Relaxed structures from a DFT study of H on S's site in free-standing monolayer 1T-SnS2

They can include metastable forms and reference structures, such as a clean host or a free molecule. Learned potentials proposed many of the starting structures, and made any amorphous part.

A slab (HS71Sn36, charge -1, net moment 2 μB), relaxed in r2SCAN+rVV10:
108
Lattice="21.931 0 0 -10.9655 18.9928 0 0 0 19" pbc="T T F"
S 3.775 4.301 7.925
S 1.842 1.05 7.989
S -0.041 4.245 8.002
S 1.832 7.402 8.049
S 16.428 1.044 8.118
S 20.005 1.044 8.056
S 5.483 1.058 8.054
S 9.142 1.051 8.083
S 12.787 1.056 8.105
S 7.336 4.237 8.056
S 10.989 4.227 8.095
S 14.628 4.221 8.114
S 18.302 4.203 8.128
S -1.837 7.376 8.074
S 5.509 7.41 8.057
S 9.156 7.401 8.086
S 12.806 7.382 8.102
S 16.455 7.377 8.106
S -3.666 10.556 8.088
S 0.003 10.561 8.073
S 3.651 10.565 8.083
S 7.325 10.572 8.099
S 10.965 10.567 8.106
S 14.629 10.557 8.101
S -5.487 13.712 8.091
S -1.835 13.718 8.084
S 1.824 13.712 8.089
S 5.476 13.717 8.109
S 9.136 13.72 8.122
S 12.785 13.728 8.113
S -7.331 16.885 8.079
S -3.652 16.885 8.074
S -0.011 16.888 8.088
S 3.65 16.881 8.104
S 7.287 16.869 8.119
S 10.952 16.875 8.11
Sn 1.949 3.254 9.224
Sn 3.637 0.008 9.525
Sn 7.306 0.002 9.537
Sn 5.511 3.169 9.498
Sn -0.003 6.326 9.511
Sn 7.324 6.342 9.531
Sn 3.672 6.367 9.497
Sn -1.825 9.492 9.547
Sn 1.825 9.502 9.534
Sn -0.005 12.662 9.548
Sn -1.835 15.83 9.548
Sn 10.918 18.982 9.52
Sn 10.96 0.001 9.56
Sn -1.803 3.12 9.592
Sn 9.149 3.17 9.55
Sn 12.8 3.165 9.574
Sn 16.459 3.155 9.592
Sn -3.642 6.313 9.573
Sn 10.976 6.336 9.562
Sn 14.631 6.328 9.575
Sn -5.476 9.492 9.563
Sn 5.49 9.509 9.553
Sn 9.145 9.505 9.566
Sn 12.799 9.501 9.57
Sn -7.31 12.667 9.567
Sn -3.659 12.664 9.554
Sn 3.65 12.663 9.562
Sn 7.307 12.667 9.581
Sn 10.966 12.672 9.583
Sn -9.142 15.843 9.582
Sn -5.491 15.838 9.551
Sn 1.819 15.827 9.56
Sn 5.47 15.825 9.581
Sn 9.119 15.831 9.601
Sn 3.645 18.99 9.58
Sn 7.293 18.986 9.58
H -0.436 2.277 10.464
S 3.602 2.157 10.914
S 1.833 5.226 10.911
S 7.283 2.124 11.001
S 10.963 2.107 11.032
S -1.788 5.286 11.023
S 5.473 5.274 10.964
S 9.133 5.29 11.016
S 12.794 5.279 11.037
S 16.455 5.283 11.049
S -3.652 8.431 11.026
S 0.023 8.422 10.998
S 3.647 8.421 11.002
S 7.318 8.432 11.018
S 10.963 8.439 11.033
S 14.634 8.44 11.036
S -5.475 11.608 11.028
S -1.827 11.613 11.016
S 1.822 11.6 11.016
S 5.472 11.607 11.037
S 9.14 11.604 11.044
S 12.798 11.616 11.041
S -7.316 14.775 11.032
S -3.653 14.775 11.018
S -0.017 14.767 11.019
S 3.644 14.76 11.037
S -9.088 17.946 11.036
S -1.839 17.943 11.016
S 1.807 17.941 11.035
S 5.461 17.93 11.048
S -5.492 17.973 11.002
S 14.606 2.112 11.05
S 18.261 2.083 11.067
S 7.293 14.757 11.058
S 10.971 14.777 11.054
S 9.073 17.924 11.075

A slab (HS71Sn36, charge -2, net moment 1 μB), relaxed in r2SCAN+rVV10:
108
Lattice="21.931 0 0 -10.9655 18.9928 0 0 0 19" pbc="T T F"
S 3.806 4.303 7.803
S 1.816 1.023 7.896
S 5.498 1.053 7.933
S 0.015 4.278 7.935
S 9.151 1.048 7.989
S 12.798 1.052 8.05
S 7.353 4.237 7.956
S 11.008 4.224 8.029
S -1.853 7.369 8.033
S 1.82 7.4 7.973
S 5.515 7.405 7.959
S 9.169 7.391 8.001
S 12.824 7.36 8.048
S 14.636 10.541 8.012
S -3.663 10.55 7.998
S -0.006 10.563 7.974
S 3.656 10.567 7.985
S 7.335 10.57 8.006
S 10.968 10.558 8.016
S -5.485 13.7 7.973
S -1.833 13.719 7.978
S 1.829 13.713 7.989
S 5.479 13.718 8.023
S 9.139 13.723 8.038
S 12.785 13.713 8.004
S -7.33 16.872 7.952
S -3.643 16.886 7.96
S -0.008 16.893 7.997
S 3.652 16.893 8.038
S 20.027 0.967 8.101
S 16.432 1.056 8.122
S 14.663 4.209 8.119
S 16.474 7.34 8.092
S 7.285 16.883 8.088
S 10.957 16.898 8.058
S 18.35 4.162 8.264
Sn 1.957 3.258 9.063
Sn 3.63 0.003 9.384
Sn 7.307 -0.001 9.425
Sn 5.512 3.166 9.382
Sn 7.325 6.338 9.435
Sn 3.663 6.366 9.401
Sn 1.826 9.503 9.435
Sn -3.657 12.658 9.447
Sn -0.003 12.659 9.443
Sn -5.49 15.834 9.427
Sn -1.833 15.828 9.443
Sn 10.964 0 9.48
Sn 21.887 0.011 9.536
Sn 9.15 3.167 9.464
Sn 12.802 3.16 9.532
Sn -0.016 6.31 9.474
Sn 10.982 6.33 9.495
Sn -5.474 9.491 9.49
Sn -1.822 9.484 9.471
Sn 5.491 9.505 9.457
Sn 9.148 9.499 9.475
Sn 12.803 9.491 9.492
Sn -7.308 12.663 9.457
Sn 3.651 12.662 9.465
Sn 7.31 12.665 9.492
Sn 10.967 12.667 9.487
Sn -9.143 15.835 9.473
Sn 1.823 15.826 9.472
Sn 5.473 15.822 9.516
Sn 9.122 15.836 9.54
Sn 3.654 18.989 9.543
Sn 18.267 0.003 9.599
Sn -3.622 6.31 9.612
Sn 14.645 6.318 9.562
Sn 16.472 3.141 9.652
Sn -1.755 3.091 9.846
H 0.041 1.518 10.496
S 3.574 2.155 10.769
S 1.867 5.187 10.818
S 7.265 2.113 10.897
S 5.475 5.268 10.857
S 9.122 5.289 10.932
S 3.659 8.42 10.909
S 7.321 8.425 10.924
S 0.055 8.46 10.916
S -5.483 11.633 10.93
S -1.826 11.627 10.919
S 1.83 11.609 10.915
S 5.472 11.601 10.942
S 12.803 11.622 10.944
S -7.311 14.769 10.913
S -3.654 14.776 10.905
S -0.025 14.762 10.92
S -9.064 17.922 10.925
S -1.849 17.938 10.915
S -5.495 17.976 10.876
S 10.933 2.097 10.963
S 14.547 2.097 11.037
S 12.771 5.284 10.997
S 10.953 8.44 10.955
S -3.673 8.498 10.977
S 14.624 8.459 10.982
S 9.142 11.596 10.951
S 3.638 14.741 10.952
S 7.297 14.728 10.988
S 10.987 14.755 10.965
S 1.792 17.928 10.967
S 5.444 17.883 11.014
S 16.433 5.3 11.081
S -1.774 5.56 11.132
S 9.116 17.884 11.051
S 18.077 1.97 11.197

A slab (HS71Sn36, charge +1), relaxed in HSE06:
108
Lattice="21.9573 0 0 -10.9787 19.0156 0 0 0 19" pbc="T T F"
S 3.781 4.318 7.922
S 10.958 16.753 7.916
S 1.741 1.108 8.027
S -7.337 16.908 8.047
S 5.476 1.071 8.052
S 9.147 1.061 8.113
S 12.81 1.057 8.141
S 16.466 1.062 8.146
S 20.104 1.086 8.102
S -0.036 4.229 8.109
S 7.358 4.238 8.076
S 11.003 4.224 8.127
S -1.834 7.392 8.147
S 1.827 7.41 8.109
S 5.514 7.428 8.089
S 9.171 7.395 8.11
S 12.83 7.381 8.135
S 10.988 10.543 8.106
S 14.652 10.542 8.121
S -3.659 10.56 8.137
S -0.008 10.569 8.134
S 3.66 10.571 8.128
S 7.324 10.561 8.116
S -5.494 13.732 8.107
S -1.837 13.738 8.128
S 1.822 13.738 8.134
S 5.483 13.729 8.126
S 9.131 13.695 8.084
S 12.817 13.692 8.068
S -3.67 16.91 8.101
S -0.008 16.908 8.13
S 3.65 16.908 8.134
S 7.303 16.897 8.106
S 14.67 4.217 8.16
S 18.369 4.184 8.22
S 16.491 7.369 8.159
Sn 1.981 3.329 9.227
Sn 10.916 18.808 9.22
Sn 3.642 0.009 9.473
Sn 7.312 0.002 9.542
Sn 5.53 3.185 9.486
Sn 3.689 6.402 9.52
Sn 7.341 6.35 9.543
Sn 10.98 12.652 9.536
Sn -5.495 15.85 9.536
Sn 9.11 15.79 9.513
Sn 12.814 15.803 9.477
Sn 10.974 0 9.581
Sn 9.166 3.172 9.56
Sn 12.819 3.166 9.595
Sn 16.48 3.163 9.628
Sn -3.647 6.33 9.629
Sn 10.995 6.335 9.578
Sn 14.652 6.331 9.606
Sn -0.003 6.362 9.577
Sn -5.481 9.499 9.59
Sn -1.83 9.516 9.594
Sn 1.828 9.528 9.575
Sn 5.501 9.524 9.571
Sn 9.159 9.502 9.567
Sn 12.819 9.496 9.573
Sn -3.662 12.68 9.576
Sn -0.007 12.685 9.585
Sn 3.651 12.682 9.582
Sn 7.312 12.661 9.569
Sn 14.644 12.66 9.552
Sn -1.837 15.85 9.574
Sn 1.819 15.848 9.586
Sn 5.471 15.837 9.573
Sn 3.652 19.011 9.596
Sn 7.298 19.008 9.571
Sn -1.793 3.145 9.739
H -0.475 2.371 10.63
S 3.538 2.165 10.85
S -9.256 18.034 10.845
S 1.854 5.21 10.921
S 10.981 14.81 10.945
S 9.225 17.978 10.916
S 7.276 2.119 10.984
S 10.963 2.112 11.031
S 5.472 5.27 10.952
S 9.14 5.279 11.011
S 12.81 5.277 11.044
S 3.665 8.447 11.017
S 7.322 8.444 11.013
S 0.021 8.454 11.034
S 10.983 8.45 11.024
S 14.644 8.454 11.041
S -5.496 11.634 11.025
S -1.834 11.631 11.037
S 1.829 11.625 11.035
S 5.492 11.62 11.031
S 9.159 11.623 11.01
S 12.807 11.631 11.004
S -7.346 14.823 10.976
S -3.685 14.81 11.013
S -0.014 14.797 11.034
S 3.656 14.788 11.035
S 7.328 14.789 11.013
S 5.499 17.939 11.032
S -5.548 17.991 10.965
S -1.86 17.969 11.016
S 1.819 17.956 11.04
S 14.636 2.1 11.056
S 18.289 2.061 11.083
S -1.789 5.313 11.084
S 16.48 5.275 11.074
S -3.65 8.46 11.053

A slab (HS71Sn36, net moment 1 μB), relaxed in HSE06:
108
Lattice="21.9573 0 0 -10.9787 19.0156 0 0 0 19" pbc="T T F"
S 18.125 4.314 7.901
S 20.146 1.045 8.042
S -0.034 4.218 8.029
S 1.891 0.962 8.116
S 9.158 1.053 8.142
S 12.802 1.059 8.117
S 16.453 1.057 8.071
S 10.959 4.23 8.133
S 14.581 4.238 8.082
S -1.836 7.398 8.076
S 1.84 7.385 8.102
S 5.484 7.382 8.145
S 9.136 7.397 8.142
S 12.782 7.41 8.12
S 16.43 7.432 8.083
S -3.666 10.566 8.115
S 0.006 10.563 8.103
S 3.661 10.561 8.116
S 7.319 10.567 8.131
S 10.97 10.576 8.139
S 14.623 10.581 8.131
S -5.485 13.727 8.14
S -1.825 13.728 8.122
S 1.835 13.73 8.115
S 5.495 13.734 8.117
S 9.157 13.747 8.138
S -3.645 16.895 8.14
S 0.007 16.899 8.124
S 3.663 16.898 8.106
S 7.328 16.896 8.099
S 5.519 1.049 8.159
S 3.676 4.21 8.159
S 7.312 4.219 8.16
S 12.806 13.751 8.154
S -7.298 16.884 8.16
S 10.99 16.942 8.176
Sn 19.934 3.266 9.152
Sn 18.31 0.002 9.511
Sn 16.412 3.173 9.493
Sn 0.003 6.317 9.525
Sn 14.613 6.352 9.545
Sn 18.269 6.38 9.497
Sn -1.828 9.508 9.546
Sn 3.657 19.012 9.547
Sn 0.05 0.035 9.645
Sn 1.887 3.127 9.584
Sn 5.506 3.149 9.629
Sn 9.15 3.166 9.599
Sn 12.789 3.172 9.569
Sn 3.65 6.331 9.601
Sn 7.31 6.335 9.602
Sn 10.964 6.345 9.586
Sn 1.826 9.496 9.558
Sn 5.486 9.509 9.577
Sn 9.141 9.513 9.588
Sn 12.797 9.519 9.583
Sn 16.455 9.523 9.567
Sn -7.32 12.685 9.595
Sn -3.654 12.674 9.577
Sn 0.004 12.671 9.563
Sn 3.662 12.674 9.565
Sn 7.321 12.686 9.575
Sn 10.977 12.689 9.596
Sn -5.475 15.836 9.599
Sn -1.821 15.839 9.578
Sn 1.835 15.842 9.565
Sn -9.136 15.856 9.62
Sn 5.495 15.852 9.558
Sn 9.16 15.866 9.59
Sn -7.294 19 9.612
Sn -3.645 19.005 9.599
Sn 0.004 19.01 9.579
H 0.067 1.581 10.546
S 18.38 2.18 10.859
S -1.858 5.165 10.863
S 16.475 5.275 10.946
S 10.998 2.111 11.036
S 14.658 2.122 10.995
S 9.152 5.287 11.047
S 12.813 5.287 11.017
S 1.793 5.354 11.042
S -3.662 8.428 10.995
S -0.024 8.429 10.988
S 14.636 8.446 11.016
S 3.652 8.461 11.024
S 7.313 8.458 11.039
S 10.975 8.456 11.036
S -5.482 11.608 11.033
S -1.826 11.606 11.013
S 1.827 11.611 11.011
S 5.487 11.629 11.022
S 9.141 11.628 11.036
S 12.806 11.62 11.042
S -3.641 14.773 11.037
S 0.011 14.781 11.02
S 3.666 14.795 11.012
S 7.315 14.805 11.02
S -1.808 17.948 11.038
S 1.845 17.96 11.015
S 5.501 17.989 10.987
S 9.113 17.987 11.018
S 3.743 2.058 11.099
S 7.354 2.105 11.062
S 5.484 5.281 11.057
S -7.306 14.771 11.058
S 10.975 14.796 11.052
S -9.109 17.935 11.086
S -5.458 17.937 11.054

A slab (HS71Sn36, net moment 1 μB), relaxed in HSE06:
108
Lattice="21.9573 0 0 -10.9787 19.0156 0 0 0 19" pbc="T T F"
S 3.819 4.327 7.895
S 1.844 1.085 8.018
S -0.022 4.212 8.038
S 20.008 1.047 8.117
S 5.499 1.054 8.079
S 9.155 1.054 8.13
S 7.37 4.235 8.08
S 11 4.224 8.134
S -1.842 7.392 8.102
S 1.834 7.411 8.071
S 5.526 7.439 8.079
S 9.173 7.41 8.115
S 12.822 7.395 8.137
S 16.474 7.381 8.14
S -3.661 10.562 8.13
S -0.007 10.568 8.122
S 3.661 10.573 8.13
S 7.329 10.583 8.139
S 10.985 10.577 8.143
S 14.641 10.565 8.136
S -5.491 13.733 8.133
S -1.835 13.731 8.142
S -7.331 16.892 8.11
S -3.661 16.894 8.124
S 12.798 1.048 8.16
S 16.436 1.042 8.175
S 14.652 4.214 8.159
S 18.321 4.194 8.177
S 1.821 13.731 8.153
S 5.476 13.729 8.164
S 9.142 13.744 8.172
S 12.799 13.744 8.154
S -0.007 16.898 8.152
S 3.641 16.891 8.169
S 7.292 16.878 8.177
S 10.954 16.89 8.163
Sn 2.005 3.283 9.146
Sn 3.638 0.006 9.524
Sn 5.536 3.172 9.491
Sn -0.005 6.324 9.509
Sn 3.687 6.383 9.487
Sn 7.341 6.351 9.538
Sn 20.128 3.108 9.644
Sn 9.165 3.171 9.572
Sn 12.813 3.165 9.604
Sn 16.467 3.152 9.626
Sn 10.992 6.341 9.579
Sn 14.648 6.333 9.596
Sn 18.307 6.318 9.591
Sn -5.484 9.501 9.581
Sn -1.829 9.498 9.57
Sn 1.826 9.51 9.557
Sn 5.5 9.521 9.573
Sn 9.159 9.516 9.585
Sn 12.815 9.51 9.587
Sn -7.319 12.678 9.587
Sn -3.665 12.675 9.587
Sn -0.008 12.673 9.593
Sn 3.651 12.674 9.603
Sn 7.314 12.677 9.612
Sn 10.978 12.685 9.609
Sn -1.839 15.844 9.593
Sn 1.818 15.841 9.612
Sn 5.472 15.838 9.625
Sn 9.121 15.841 9.642
Sn -9.152 15.857 9.609
Sn -5.499 15.853 9.575
Sn -3.662 19.013 9.561
Sn -0.008 19.011 9.602
Sn 3.642 19.007 9.624
Sn 7.291 19.001 9.624
Sn 10.914 18.986 9.575
H -0.503 2.326 10.551
S 3.568 2.195 10.858
S 1.846 5.175 10.854
S 5.476 5.277 10.939
S 7.294 2.131 11
S 10.96 2.118 11.046
S -1.789 5.299 11.017
S 9.141 5.288 11.012
S 12.806 5.286 11.043
S -3.648 8.443 11.026
S 0.019 8.42 10.993
S 3.657 8.423 10.997
S 7.32 8.44 11.015
S 10.982 8.449 11.033
S 14.645 8.452 11.037
S -5.486 11.614 11.035
S -1.832 11.605 11.033
S 1.823 11.599 11.036
S 12.814 11.618 11.044
S -7.312 14.79 11.036
S -3.672 14.795 11.035
S -9.071 17.958 11.042
S -5.503 17.994 10.998
S -1.849 17.965 11.037
S 14.614 2.115 11.071
S 18.255 2.093 11.092
S 16.473 5.283 11.054
S 5.479 11.598 11.05
S 9.151 11.61 11.053
S -0.016 14.781 11.051
S 3.64 14.773 11.067
S 7.298 14.761 11.081
S 10.98 14.793 11.066
S 5.457 17.945 11.076
S 9.065 17.918 11.105
S 1.804 17.953 11.066

A slab (HS71Sn36, charge -1), relaxed in HSE06:
108
Lattice="21.9573 0 0 -10.9787 19.0156 0 0 0 19" pbc="T T F"
S 3.834 4.327 7.801
S -0.016 4.21 7.912
S -1.846 7.398 7.949
S 1.842 7.403 7.941
S 5.504 1.047 7.999
S 1.896 1.059 7.967
S 9.159 1.061 7.998
S 12.801 1.055 8.018
S 7.366 4.237 7.978
S 10.995 4.233 8.009
S 14.65 4.22 8.032
S 5.528 7.438 7.968
S 9.168 7.419 8.005
S 12.814 7.408 8.013
S 16.463 7.394 7.999
S -3.662 10.568 7.975
S 0 10.565 7.965
S 3.67 10.567 7.993
S 7.337 10.594 8.032
S 14.629 10.584 8.013
S -5.491 13.741 8.01
S -1.829 13.729 7.985
S 1.832 13.727 7.998
S 5.489 13.733 8.046
S -3.658 16.887 7.992
S 0.001 16.897 7.994
S 3.657 16.886 8.033
S 16.448 1.039 8.085
S 20.007 1.035 8.129
S 18.304 4.208 8.061
S 10.982 10.603 8.052
S 9.163 13.787 8.13
S 12.785 13.788 8.11
S -7.335 16.887 8.057
S 7.316 16.881 8.127
S 10.966 17.01 8.317
Sn 2.01 3.249 9.027
Sn 5.537 3.158 9.408
Sn -0.013 6.307 9.366
Sn 3.683 6.368 9.376
Sn 7.338 6.35 9.431
Sn -5.486 9.512 9.437
Sn -1.827 9.497 9.41
Sn 1.827 9.503 9.411
Sn -3.662 12.678 9.436
Sn -0.001 12.672 9.431
Sn -1.832 15.845 9.436
Sn -3.65 19.009 9.437
Sn 16.46 3.149 9.519
Sn 20.093 3.116 9.537
Sn 9.166 3.173 9.453
Sn 12.811 3.169 9.47
Sn -3.658 6.334 9.453
Sn 10.99 6.348 9.459
Sn 14.644 6.34 9.463
Sn 5.499 9.519 9.452
Sn 9.161 9.526 9.48
Sn 12.811 9.523 9.472
Sn -7.316 12.69 9.481
Sn 3.659 12.675 9.461
Sn 7.32 12.688 9.514
Sn 1.827 15.842 9.453
Sn 5.486 15.845 9.522
Sn -5.496 15.859 9.474
Sn -7.345 19.013 9.486
Sn -0.001 19.011 9.451
Sn 3.646 19.01 9.49
Sn 10.982 12.709 9.556
Sn -9.146 15.888 9.63
Sn 7.311 19.001 9.594
Sn 9.137 15.879 9.658
Sn -0.038 0.099 9.932
H -0.553 2.517 10.551
S 1.834 5.163 10.728
S 3.601 2.214 10.794
S 5.483 5.285 10.838
S 0.018 8.424 10.84
S 7.325 2.134 10.895
S 10.966 2.117 10.91
S 14.588 2.126 10.948
S 9.149 5.292 10.897
S 12.803 5.293 10.913
S 16.458 5.305 10.924
S -1.817 5.365 10.888
S 3.649 8.42 10.87
S 7.317 8.441 10.903
S 10.984 8.448 10.92
S -3.653 8.464 10.876
S 14.648 8.457 10.903
S -5.465 11.602 10.899
S -1.822 11.604 10.873
S 1.821 11.599 10.883
S 5.463 11.585 10.927
S -3.642 14.785 10.896
S -0.007 14.778 10.889
S 3.626 14.768 10.928
S -5.429 17.99 10.903
S -1.818 17.959 10.892
S 1.796 17.951 10.915
S 18.211 2.131 11.026
S 9.143 11.595 10.966
S 12.828 11.601 10.951
S -7.257 14.738 10.962
S 7.26 14.722 11.007
S 5.405 17.949 10.977
S 10.986 14.758 11.07
S -8.832 17.844 11.143
S 8.882 17.829 11.199

A slab (HS71Sn36, charge +1), relaxed in rev-vdW-DF2:
108
Lattice="22.0974 0 0 -11.0487 19.1369 0 0 0 19" pbc="T T F"
S 3.809 4.304 7.891
S 18.288 4.304 7.893
S 0 4.158 7.978
S 7.404 4.254 8.045
S 14.693 4.254 8.047
S -1.845 7.427 8.015
S 1.845 7.428 8.015
S 5.551 7.47 8.033
S 16.547 7.469 8.033
S 1.826 1.02 8.055
S 5.534 1.05 8.069
S 16.564 1.05 8.073
S 20.271 1.02 8.058
S 9.214 1.057 8.092
S 12.885 1.057 8.094
S 11.049 4.255 8.075
S 9.219 7.46 8.063
S 12.879 7.46 8.063
S -3.684 10.631 8.076
S 0 10.624 8.07
S 3.685 10.631 8.077
S 7.375 10.655 8.084
S 11.048 10.657 8.089
S 14.723 10.655 8.082
S -5.525 13.823 8.104
S -1.84 13.814 8.101
S 1.841 13.814 8.103
S 5.525 13.824 8.107
S 9.214 13.853 8.117
S 12.882 13.852 8.115
S -7.369 17.005 8.106
S -3.681 16.999 8.102
S 0.001 17 8.106
S 3.682 16.999 8.106
S 7.368 17.006 8.111
S 11.048 17.093 8.171
Sn 2.032 3.232 9.23
Sn 20.065 3.232 9.232
Sn 5.585 3.184 9.509
Sn 16.512 3.184 9.513
Sn 0 6.364 9.476
Sn 3.714 6.403 9.479
Sn 7.385 6.391 9.53
Sn 14.713 6.391 9.531
Sn 18.384 6.403 9.479
Sn -1.84 9.563 9.541
Sn 1.841 9.563 9.541
Sn 9.223 3.191 9.565
Sn 12.874 3.191 9.566
Sn 11.049 6.389 9.555
Sn 5.535 9.581 9.553
Sn 9.212 9.583 9.564
Sn 12.885 9.583 9.564
Sn 16.562 9.581 9.552
Sn -7.37 12.77 9.586
Sn -3.682 12.754 9.581
Sn 0 12.751 9.582
Sn 3.682 12.754 9.584
Sn 7.37 12.77 9.589
Sn 11.049 12.773 9.594
Sn -5.519 15.943 9.594
Sn -1.838 15.938 9.592
Sn 1.838 15.938 9.594
Sn 5.519 15.943 9.598
Sn -9.213 15.965 9.615
Sn 9.213 15.965 9.617
Sn -7.35 19.121 9.568
Sn -3.668 19.125 9.573
Sn 0 19.128 9.585
Sn 3.668 19.126 9.578
Sn 7.35 19.121 9.573
Sn 0 0.065 9.718
H 0.001 1.643 10.595
S 3.62 2.179 10.949
S -1.822 5.185 10.885
S 1.822 5.184 10.884
S 7.356 2.135 11.044
S 14.74 2.136 11.048
S 18.478 2.18 10.952
S 5.507 5.307 10.978
S 9.201 5.324 11.036
S 12.896 5.324 11.037
S 16.591 5.308 10.98
S 0 8.443 11.004
S -3.668 8.463 11.014
S 3.668 8.463 11.014
S 7.36 8.497 11.034
S 11.049 8.508 11.046
S 14.737 8.498 11.034
S 11.048 2.131 11.063
S -5.519 11.681 11.06
S -1.838 11.663 11.054
S 1.837 11.662 11.055
S 5.519 11.68 11.063
S 9.205 11.696 11.069
S 12.893 11.697 11.068
S -7.36 14.892 11.083
S -3.679 14.876 11.077
S -0.001 14.87 11.077
S 3.678 14.876 11.08
S 7.36 14.892 11.086
S 11.049 14.898 11.098
S -9.17 18.102 11.106
S -5.516 18.092 11.066
S -1.841 18.074 11.072
S 1.839 18.074 11.075
S 5.516 18.092 11.071
S 9.172 18.102 11.109

A slab (HS71Sn36, net moment 1 μB), relaxed in rev-vdW-DF2:
108
Lattice="22.0974 0 0 -11.0487 19.1369 0 0 0 19" pbc="T T F"
S 3.823 4.345 7.889
S 1.827 1.101 8.003
S 5.514 1.067 8.049
S -0.021 4.245 8.028
S 9.211 1.066 8.096
S 12.878 1.059 8.118
S 16.554 1.057 8.124
S 20.149 1.058 8.051
S 14.752 4.245 8.123
S 18.453 4.214 8.144
S 7.413 4.266 8.053
S 11.07 4.251 8.103
S -1.846 7.439 8.089
S 12.909 7.443 8.112
S 16.582 7.427 8.117
S 1.839 7.458 8.057
S 5.561 7.488 8.058
S 9.229 7.458 8.091
S -3.685 10.628 8.111
S -0.01 10.631 8.1
S 3.687 10.639 8.105
S 7.375 10.645 8.111
S 11.058 10.637 8.113
S 14.737 10.626 8.115
S -5.528 13.824 8.108
S -1.853 13.82 8.112
S 1.835 13.821 8.118
S 5.511 13.818 8.126
S 9.204 13.824 8.121
S 12.88 13.824 8.109
S -7.383 17.009 8.077
S -3.694 17.001 8.093
S -0.01 17.008 8.114
S 3.665 16.997 8.123
S 7.344 16.989 8.121
S 11.025 16.976 8.074
Sn 2.006 3.313 9.199
Sn 3.664 0.008 9.534
Sn 5.569 3.199 9.501
Sn -0.002 6.377 9.54
Sn 3.714 6.429 9.508
Sn 7.389 6.393 9.55
Sn 10.981 19.094 9.486
Sn 7.359 0 9.565
Sn 20.286 3.12 9.649
Sn 9.225 3.193 9.574
Sn 12.9 3.185 9.602
Sn 16.582 3.175 9.617
Sn 18.429 6.349 9.601
Sn 11.064 6.381 9.588
Sn 14.745 6.371 9.603
Sn -5.518 9.557 9.597
Sn -1.841 9.562 9.587
Sn 1.839 9.576 9.572
Sn 5.537 9.585 9.585
Sn 9.219 9.576 9.594
Sn 12.898 9.568 9.598
Sn -3.689 12.757 9.597
Sn -0.008 12.757 9.597
Sn 3.676 12.759 9.604
Sn 7.362 12.759 9.612
Sn 11.048 12.761 9.602
Sn 14.73 12.758 9.596
Sn -1.852 15.948 9.594
Sn 1.83 15.944 9.605
Sn 5.507 15.94 9.613
Sn 9.181 15.937 9.607
Sn -5.536 15.955 9.58
Sn 12.88 15.954 9.582
Sn -0.007 19.134 9.596
Sn 3.67 19.129 9.611
Sn 7.338 19.123 9.598
H -0.443 2.226 10.506
S 3.584 2.201 10.914
S 1.852 5.217 10.926
S 7.337 2.148 11.039
S 5.517 5.31 10.991
S 3.684 8.485 11.049
S -9.192 18.111 11.041
S -5.556 18.106 11.042
S 11.033 2.128 11.078
S 14.724 2.129 11.098
S 18.397 2.095 11.111
S -1.781 5.308 11.073
S 9.199 5.317 11.055
S 12.896 5.314 11.083
S 16.582 5.305 11.094
S -3.666 8.487 11.075
S 0.018 8.482 11.051
S 7.367 8.496 11.062
S 11.054 8.505 11.078
S 14.739 8.502 11.085
S -5.519 11.692 11.083
S -1.846 11.684 11.078
S 1.839 11.682 11.079
S 5.514 11.68 11.091
S 9.216 11.69 11.09
S 12.889 11.695 11.085
S -7.379 14.909 11.069
S -3.7 14.895 11.075
S -0.015 14.884 11.085
S 3.666 14.875 11.096
S 7.36 14.879 11.103
S 11.046 14.9 11.079
S -1.859 18.081 11.071
S 1.818 18.069 11.091
S 5.513 18.062 11.096
S 9.168 18.063 11.089
